Relaxed structures from a DFT study of C on Ga's site at the Ga core of the 30° Shockley partial in GaAs (F-43m)

They can include metastable forms and reference structures, such as a clean host or a free molecule. Learned potentials proposed many of the starting structures, and made any amorphous part.

The defect in the perfect supercell (As288CGa287, charge -1), relaxed in r2SCAN:
576
Lattice="20.8284 -19.6372 0 20.8284 19.6372 0 0 0 16.0337" pbc="T T T"
As 20.826 -17.186 -0.001
As 16.201 -13.919 -0.002
As 23.148 -13.909 -0.001
Ga 18.515 -13.097 -0.001
As 18.518 -10.641 0
As 25.472 -10.633 -0.001
Ga 13.888 -9.822 -0.001
Ga 20.833 -9.821 0.001
As 13.887 -7.366 -0.001
As 20.835 -7.365 0.001
As 27.772 -7.356 0.019
Ga 16.202 -6.546 0
Ga 23.153 -6.547 0.003
Ga 30.094 -6.529 0.031
As 16.2 -4.091 0
As 23.144 -4.092 0.005
As 30.069 -4.08 0.041
As 37.021 -4.09 0.006
Ga 11.57 -3.269 -0.001
Ga 18.515 -3.272 0.001
Ga 25.459 -3.276 0.01
Ga 32.387 -3.288 0.031
As 11.571 -0.814 -0.001
As 25.458 -0.82 0.006
As 32.393 -0.823 0.019
As 39.333 -0.826 -0.001
Ga 20.829 0.001 0
Ga 27.774 -0.003 0.009
As 6.944 2.461 -0.001
As 27.772 2.453 0.003
Ga 30.09 3.262 0.002
As 9.261 5.74 -0.001
As 30.088 5.72 -0.002
Ga 32.402 6.539 -0.001
As 11.568 9.008 0.006
As 15.002 9.077 1.921
As 17.272 12.286 1.921
Ga 19.669 -16.368 2.003
As 19.674 -13.912 2.004
As 26.616 -13.906 2.004
Ga 15.045 -13.098 2.003
Ga 21.989 -13.092 2.003
As 15.046 -10.641 2.003
As 21.993 -10.637 2.005
As 28.93 -10.63 2.008
Ga 10.416 -9.821 2.002
Ga 17.36 -9.822 2.004
Ga 24.31 -9.817 2.005
Ga 31.241 -9.796 2.012
As 10.415 -7.365 2.002
As 17.36 -7.366 2.005
As 24.3 -7.363 2.015
As 31.226 -7.348 2.04
Ga 12.73 -6.546 2.003
Ga 19.676 -6.547 2.006
Ga 26.615 -6.544 2.021
Ga 33.535 -6.531 2.005
As 5.783 -4.091 2
As 12.728 -4.09 2.003
As 19.672 -4.092 2.006
As 26.606 -4.089 2.022
As 33.537 -4.082 2.04
Ga 8.097 -3.27 2.002
Ga 15.043 -3.271 2.004
Ga 21.987 -3.275 2.009
Ga 28.917 -3.265 2.03
Ga 35.85 -3.28 2.011
As 1.15 -0.822 2.001
As 8.099 -0.815 2.002
As 15.042 -0.815 2.002
As 21.987 -0.82 2.005
As 28.923 -0.812 2.021
As 35.865 -0.824 2.007
Ga 3.464 -0.001 2.002
Ga 10.413 0.008 2.002
Ga 17.357 0.005 2.001
Ga 24.303 -0.002 2.009
Ga 31.241 -0.003 2.019
Ga 38.178 -0.008 2.005
As 38.184 2.449 2.004
As 3.47 2.454 2.003
As 10.415 2.464 2.001
As 17.356 2.461 1.993
As 24.302 2.453 2.003
As 31.242 2.452 2.013
Ga 5.784 3.277 2.004
Ga 12.73 3.285 2
Ga 19.672 3.277 1.997
Ga 26.617 3.271 2.007
Ga 33.559 3.261 2.003
As 12.728 5.74 1.998
As 19.671 5.73 1.988
As 26.616 5.726 2.001
As 33.56 5.719 2.003
Ga 21.985 6.547 1.994
Ga 28.932 6.54 2.003
Ga 8.103 6.555 2.005
Ga 15.026 6.604 1.962
As 21.983 9.001 1.988
As 28.931 8.997 2
Ga 17.332 9.836 1.969
Ga 24.297 9.818 1.994
As 24.294 12.273 1.991
Ga 19.611 13.087 1.962
Ga 26.609 13.09 1.998
As 19.66 15.542 1.997
Ga 21.975 16.358 1.999
As 20.827 -17.185 4.008
Ga 23.141 -16.365 4.008
As 16.202 -13.913 4.009
As 23.144 -13.91 4.009
Ga 18.517 -13.094 4.008
Ga 25.459 -13.09 4.01
As 11.574 -10.641 4.007
As 18.518 -10.638 4.009
As 25.46 -10.636 4.013
Ga 13.889 -9.821 4.008
Ga 20.834 -9.82 4.01
Ga 27.775 -9.815 4.015
As 13.889 -7.365 4.008
As 20.83 -7.365 4.014
As 27.765 -7.361 4.03
Ga 9.256 -6.546 4.005
Ga 16.204 -6.546 4.01
Ga 23.145 -6.547 4.02
Ga 30.079 -6.545 4.04
As 9.256 -4.09 4.006
As 16.2 -4.091 4.009
As 23.14 -4.092 4.017
As 30.08 -4.088 4.03
As 37.022 -4.096 4.006
Ga 4.622 -3.275 4.004
Ga 11.57 -3.27 4.007
Ga 18.515 -3.272 4.009
Ga 25.454 -3.273 4.024
Ga 32.397 -3.268 4.04
As 4.625 -0.819 4.006
As 11.57 -0.814 4.006
As 18.515 -0.817 4.005
As 25.456 -0.818 4.018
As 32.395 -0.815 4.029
As 39.339 -0.822 4.008
Ga 6.939 0.002 4.007
Ga 13.885 0.006 4.006
Ga 20.831 0 4.008
Ga 27.771 0.002 4.024
Ga 34.712 -0.006 4.014
As 6.942 2.457 4.008
As 13.885 2.461 4.003
As 20.83 2.454 4.001
As 27.771 2.457 4.015
As 34.715 2.45 4.012
Ga 9.257 3.279 4.007
Ga 16.195 3.294 3.988
Ga 23.145 3.272 4.006
Ga 30.088 3.27 4.018
Ga 37.028 3.268 4.009
As 9.258 5.732 4.009
As 23.145 5.726 3.999
As 30.088 5.725 4.011
As 16.189 5.753 3.969
Ga 25.459 6.545 4.004
Ga 32.404 6.54 4.008
Ga 11.572 6.556 4.004
Ga 18.508 6.555 3.986
As 11.573 9.007 4.007
As 18.502 9.009 3.972
As 25.458 8.999 3.999
Ga 13.888 9.83 3.977
Ga 20.818 9.821 3.986
Ga 27.773 9.814 4.004
As 13.879 12.277 4
As 20.801 12.275 3.968
As 27.771 12.271 4.002
Ga 16.189 13.085 3.976
Ga 23.122 13.089 3.987
As 23.137 15.544 4.002
Ga 18.505 16.359 4.004
Ga 20.823 19.633 4.007
Ga 19.67 -16.367 6.013
As 19.673 -13.912 6.013
As 26.616 -13.907 6.014
Ga 15.045 -13.095 6.014
Ga 21.988 -13.092 6.014
As 15.046 -10.639 6.013
As 21.989 -10.637 6.016
As 28.934 -10.633 6.018
Ga 10.416 -9.822 6.012
Ga 17.362 -9.82 6.015
Ga 24.305 -9.818 6.019
As 10.414 -7.366 6.01
As 17.362 -7.365 6.016
As 24.304 -7.364 6.026
As 31.246 -7.361 6.034
Ga 33.564 -6.551 6.011
Ga 12.729 -6.546 6.012
Ga 19.679 -6.546 6.021
Ga 26.619 -6.546 6.038
As 5.782 -4.092 6.008
As 12.727 -4.09 6.012
As 19.671 -4.091 6.016
As 26.614 -4.091 6.028
As 33.555 -4.096 6.034
Ga 8.096 -3.272 6.01
Ga 15.042 -3.27 6.012
Ga 21.986 -3.274 6.021
Ga 28.932 -3.275 6.034
Ga 35.87 -3.284 6.018
As 1.154 -0.82 6.011
As 8.097 -0.817 6.011
As 15.042 -0.815 6.01
As 21.986 -0.819 6.016
As 28.928 -0.819 6.027
As 35.869 -0.826 6.017
Ga 3.467 0 6.011
Ga 10.412 0.004 6.011
Ga 17.355 0.007 6.005
Ga 24.302 -0.001 6.021
Ga 31.245 -0.005 6.037
Ga 38.182 -0.007 6.014
As 38.185 2.45 6.013
As 3.471 2.455 6.012
As 10.414 2.458 6.011
As 17.354 2.463 5.995
As 24.301 2.454 6.014
As 31.244 2.45 6.024
Ga 5.785 3.276 6.013
Ga 12.728 3.28 6.009
Ga 19.671 3.276 6.002
Ga 26.616 3.273 6.019
Ga 33.559 3.267 6.018
As 12.73 5.732 6.007
As 19.67 5.729 5.99
As 26.615 5.728 6.012
As 33.56 5.723 6.015
Ga 15.047 6.548 5.99
Ga 21.984 6.547 5.999
Ga 28.932 6.539 6.018
Ga 8.103 6.552 6.015
As 15.047 8.996 5.973
As 21.984 9.002 5.99
As 28.93 8.996 6.012
Ga 10.423 9.822 6.018
Ga 17.359 9.817 5.986
Ga 24.297 9.819 6
As 17.363 12.27 5.972
As 24.291 12.273 5.993
Ga 19.671 13.086 5.989
Ga 26.607 13.09 6.002
As 19.668 15.542 6.006
Ga 21.979 16.361 6.008
As 20.828 -17.185 8.017
Ga 23.142 -16.364 8.017
As 16.202 -13.915 8.018
As 23.146 -13.909 8.018
Ga 18.517 -13.094 8.019
Ga 25.461 -13.088 8.02
As 11.573 -10.642 8.017
As 18.52 -10.638 8.02
As 25.465 -10.634 8.023
Ga 13.887 -9.822 8.018
Ga 20.836 -9.819 8.023
Ga 27.783 -9.815 8.027
As 13.886 -7.366 8.017
As 20.841 -7.363 8.027
As 27.789 -7.362 8.038
Ga 9.253 -6.546 8.013
Ga 16.201 -6.546 8.019
Ga 23.163 -6.547 8.038
As 9.255 -4.09 8.015
As 16.199 -4.091 8.018
As 23.145 -4.092 8.026
As 30.09 -4.095 8.035
As 37.026 -4.103 8.018
Ga 4.623 -3.273 8.014
Ga 11.569 -3.27 8.016
Ga 18.513 -3.269 8.018
Ga 25.461 -3.277 8.033
As 4.625 -0.818 8.016
As 11.569 -0.815 8.016
As 18.511 -0.813 8.013
As 25.46 -0.821 8.027
As 32.404 -0.836 8.037
As 39.339 -0.825 8.017
Ga 6.94 0.003 8.016
Ga 13.884 0.005 8.015
Ga 20.827 0.003 8.017
Ga 27.776 -0.003 8.032
Ga 34.715 -0.013 8.026
As 34.715 2.445 8.021
As 6.943 2.458 8.017
As 13.885 2.458 8.013
As 20.826 2.457 8.01
As 27.773 2.452 8.024
Ga 9.258 3.28 8.017
Ga 16.202 3.274 8.004
Ga 23.141 3.275 8.015
Ga 30.094 3.254 8.036
Ga 37.028 3.266 8.019
As 9.262 5.733 8.018
As 16.204 5.723 7.994
As 23.14 5.73 8.008
As 30.09 5.714 8.024
Ga 18.517 6.543 7.997
Ga 25.455 6.547 8.013
Ga 32.402 6.538 8.021
Ga 11.577 6.556 8.014
As 11.581 9.007 8.019
As 18.525 8.993 7.985
As 25.454 9.002 8.008
Ga 13.904 9.815 7.983
Ga 20.832 9.817 7.996
Ga 27.769 9.818 8.013
As 13.902 12.261 7.99
As 20.834 12.271 7.994
As 27.766 12.273 8.01
Ga 16.209 13.075 7.983
Ga 23.142 13.089 8.002
As 23.139 15.545 8.012
Ga 18.507 16.354 8.013
Ga 20.823 19.633 8.016
Ga 30.11 -6.55 8.053
Ga 32.412 -3.295 8.052
Ga 19.669 -16.369 10.022
As 19.675 -13.912 10.023
As 26.621 -13.904 10.023
Ga 15.043 -13.101 10.023
Ga 21.991 -13.09 10.024
As 15.044 -10.643 10.022
As 21.997 -10.635 10.026
As 28.943 -10.628 10.028
Ga 10.414 -9.821 10.02
Ga 17.359 -9.822 10.023
Ga 24.316 -9.814 10.031
As 10.412 -7.365 10.018
As 17.359 -7.366 10.023
As 24.338 -7.361 10.043
As 31.306 -7.355 10.033
Ga 12.727 -6.546 10.02
Ga 19.674 -6.546 10.025
As 33.57 -4.154 10.032
As 5.783 -4.09 10.018
As 12.727 -4.09 10.021
As 19.671 -4.09 10.023
As 26.621 -4.094 10.037
Ga 8.097 -3.27 10.02
Ga 15.041 -3.27 10.021
Ga 21.987 -3.272 10.028
Ga 28.934 -3.278 10.036
Ga 35.864 -3.296 10.034
As 1.151 -0.821 10.021
As 8.099 -0.815 10.021
As 15.041 -0.816 10.02
As 21.985 -0.817 10.022
As 28.932 -0.825 10.036
As 35.869 -0.836 10.027
Ga 3.465 0.001 10.021
Ga 10.412 0.008 10.021
Ga 17.356 0.005 10.019
Ga 24.3 0 10.027
Ga 38.178 -0.013 10.023
As 31.252 2.416 10.041
As 38.185 2.445 10.023
As 3.471 2.456 10.022
As 10.415 2.463 10.022
As 17.355 2.458 10.014
As 24.299 2.455 10.02
Ga 5.786 3.279 10.022
Ga 12.73 3.284 10.018
Ga 19.67 3.277 10.015
Ga 26.614 3.272 10.025
Ga 33.558 3.254 10.03
As 12.733 5.736 10.018
As 19.67 5.73 10.009
As 26.613 5.727 10.018
As 33.558 5.713 10.024
Ga 15.051 6.55 9.998
Ga 21.983 6.548 10.012
Ga 28.929 6.542 10.022
Ga 8.108 6.558 10.023
As 15.06 8.991 9.978
As 21.984 9.002 10.008
As 28.928 8.998 10.018
Ga 10.433 9.833 10.034
Ga 17.365 9.813 9.983
Ga 24.296 9.819 10.013
As 17.372 12.26 9.977
As 24.296 12.274 10.012
Ga 19.671 13.083 9.997
Ga 26.61 13.091 10.016
As 19.666 15.539 10.017
Ga 21.976 16.36 10.017
Ga 33.67 -6.626 10.07
Ga 26.671 -6.548 10.066
Ga 31.264 -0.055 10.065
Ga 13.931 9.934 11.941
Ga 16.107 13.01 11.94
As 20.826 -17.188 12.026
Ga 23.142 -16.363 12.027
As 16.199 -13.924 12.027
As 23.151 -13.906 12.027
Ga 18.513 -13.1 12.027
Ga 25.469 -13.08 12.029
As 11.572 -10.641 12.024
As 18.517 -10.642 12.027
As 25.482 -10.625 12.034
Ga 13.887 -9.822 12.025
Ga 20.833 -9.821 12.028
Ga 27.804 -9.799 12.041
As 13.886 -7.366 12.024
As 20.835 -7.365 12.028
Ga 9.255 -6.546 12.023
Ga 16.201 -6.546 12.026
Ga 23.153 -6.548 12.032
As 37.02 -4.155 12.013
As 9.255 -4.09 12.024
As 16.199 -4.091 12.025
As 23.145 -4.092 12.031
As 30.082 -4.089 12.043
Ga 4.623 -3.271 12.023
Ga 11.569 -3.27 12.025
Ga 18.514 -3.271 12.027
Ga 25.462 -3.275 12.038
As 4.628 -0.815 12.024
As 11.57 -0.815 12.024
As 18.513 -0.816 12.024
As 25.457 -0.819 12.031
As 39.33 -0.837 12.026
Ga 6.941 0.008 12.025
Ga 13.885 0.007 12.024
Ga 20.828 0.002 12.026
Ga 27.774 -0.005 12.037
Ga 34.707 -0.039 12.04
Ga 41.643 -0.008 12.026
As 34.712 2.424 12.032
As 6.947 2.464 12.025
As 13.885 2.46 12.022
As 20.827 2.456 12.021
As 27.772 2.451 12.029
Ga 9.261 3.292 12.027
Ga 16.199 3.284 12.018
Ga 23.142 3.274 12.024
Ga 30.09 3.262 12.03
Ga 37.022 3.254 12.028
As 9.271 5.748 12.026
As 16.198 5.736 12.012
As 23.142 5.728 12.018
As 30.087 5.72 12.025
Ga 25.456 6.546 12.022
Ga 32.401 6.539 12.025
Ga 11.584 6.58 12.022
Ga 18.511 6.555 12.012
As 11.629 9.03 12.014
As 18.507 9.006 12.007
As 25.456 9.001 12.018
Ga 20.82 9.819 12.011
Ga 27.77 9.817 12.022
As 20.821 12.274 12.011
As 27.769 12.273 12.021
Ga 23.133 13.09 12.017
As 23.139 15.546 12.021
Ga 18.487 16.341 12.021
As 27.874 -7.35 12.074
Ga 30.237 -6.53 12.084
Ga 32.435 -3.422 12.083
As 32.42 -0.921 12.073
As 13.805 12.331 12.173
Ga 19.655 -16.386 14.029
As 19.668 -13.925 14.029
As 26.644 -13.879 14.03
Ga 15.043 -13.099 14.029
Ga 21.984 -13.098 14.03
As 15.045 -10.642 14.029
As 21.991 -10.641 14.031
As 29.01 -10.558 14.035
Ga 10.415 -9.821 14.028
Ga 17.359 -9.822 14.03
Ga 24.308 -9.819 14.032
As 10.414 -7.365 14.027
As 17.36 -7.366 14.03
As 24.314 -7.364 14.032
Ga 12.729 -6.546 14.029
Ga 19.676 -6.547 14.031
Ga 26.636 -6.55 14.041
As 5.783 -4.091 14.026
As 12.728 -4.09 14.029
As 19.672 -4.091 14.031
As 26.617 -4.093 14.041
Ga 35.809 -3.424 14.023
Ga 8.097 -3.27 14.028
Ga 15.042 -3.27 14.029
Ga 21.987 -3.274 14.034
As 35.824 -0.923 14.034
As 1.155 -0.818 14.028
As 8.099 -0.815 14.028
As 15.042 -0.815 14.028
As 21.986 -0.819 14.03
As 28.93 -0.822 14.04
Ga 38.142 -0.057 14.029
Ga 3.47 0.007 14.028
Ga 10.413 0.008 14.028
Ga 17.356 0.006 14.028
Ga 24.301 -0.001 14.034
Ga 31.252 -0.022 14.04
As 31.246 2.438 14.031
As 38.168 2.414 14.029
As 3.48 2.465 14.029
As 10.415 2.463 14.028
As 17.355 2.461 14.024
As 24.3 2.454 14.028
Ga 5.797 3.296 14.029
Ga 12.729 3.287 14.025
Ga 19.67 3.278 14.024
Ga 26.616 3.271 14.031
Ga 33.558 3.26 14.03
As 12.731 5.739 14.023
As 19.669 5.731 14.017
As 26.615 5.726 14.026
As 33.558 5.718 14.029
Ga 21.983 6.548 14.021
Ga 28.93 6.54 14.028
Ga 8.137 6.606 14.03
Ga 15.039 6.579 14.011
As 15.025 9.029 13.966
As 21.982 9.002 14.016
As 28.929 8.997 14.026
Ga 17.339 9.833 14.01
Ga 24.295 9.819 14.022
Ga 10.535 9.928 14.023
As 17.326 12.281 13.966
As 24.293 12.274 14.022
Ga 19.64 13.086 14.01
Ga 26.608 13.091 14.025
As 19.663 15.542 14.023
Ga 21.976 16.363 14.024
Ga 28.934 -3.278 14.059
As 31.497 -7.186 14.176
As 33.474 -4.392 14.175
C 33.019 -6.166 14.959
Ga 13.832 9.927 15.917
As 13.635 12.45 15.877
Ga 16.08 13.106 15.917
Ga 23.141 -16.363 16.031
Ga 25.464 -13.085 16.031
As 11.574 -10.641 16.032
Ga 27.788 -9.804 16.031
Ga 9.256 -6.546 16.031
As 9.256 -4.09 16.032
Ga 4.622 -3.273 16.03
As 4.626 -0.817 16.032
As 18.514 -0.816 16.032
Ga 6.94 0.005 16.032
Ga 13.885 0.007 16.032
Ga 34.706 -0.023 16.03
Ga 41.647 -0.004 16.03
As 34.715 2.437 16.032
As 13.885 2.462 16.029
As 20.829 2.455 16.028
Ga 9.257 3.285 16.031
Ga 16.197 3.289 16.025
Ga 23.144 3.273 16.032
Ga 37.026 3.26 16.031
As 16.194 5.746 16.013
As 23.143 5.727 16.025
Ga 25.458 6.545 16.029
Ga 11.574 6.558 16.028
Ga 18.511 6.556 16.019
As 18.505 9.007 16.011
As 25.457 9 16.026
Ga 20.818 9.82 16.018
Ga 27.771 9.816 16.029
As 20.81 12.273 16.013
As 27.77 12.272 16.029
Ga 23.126 13.09 16.024
As 23.137 15.545 16.028
Ga 18.505 16.357 16.027
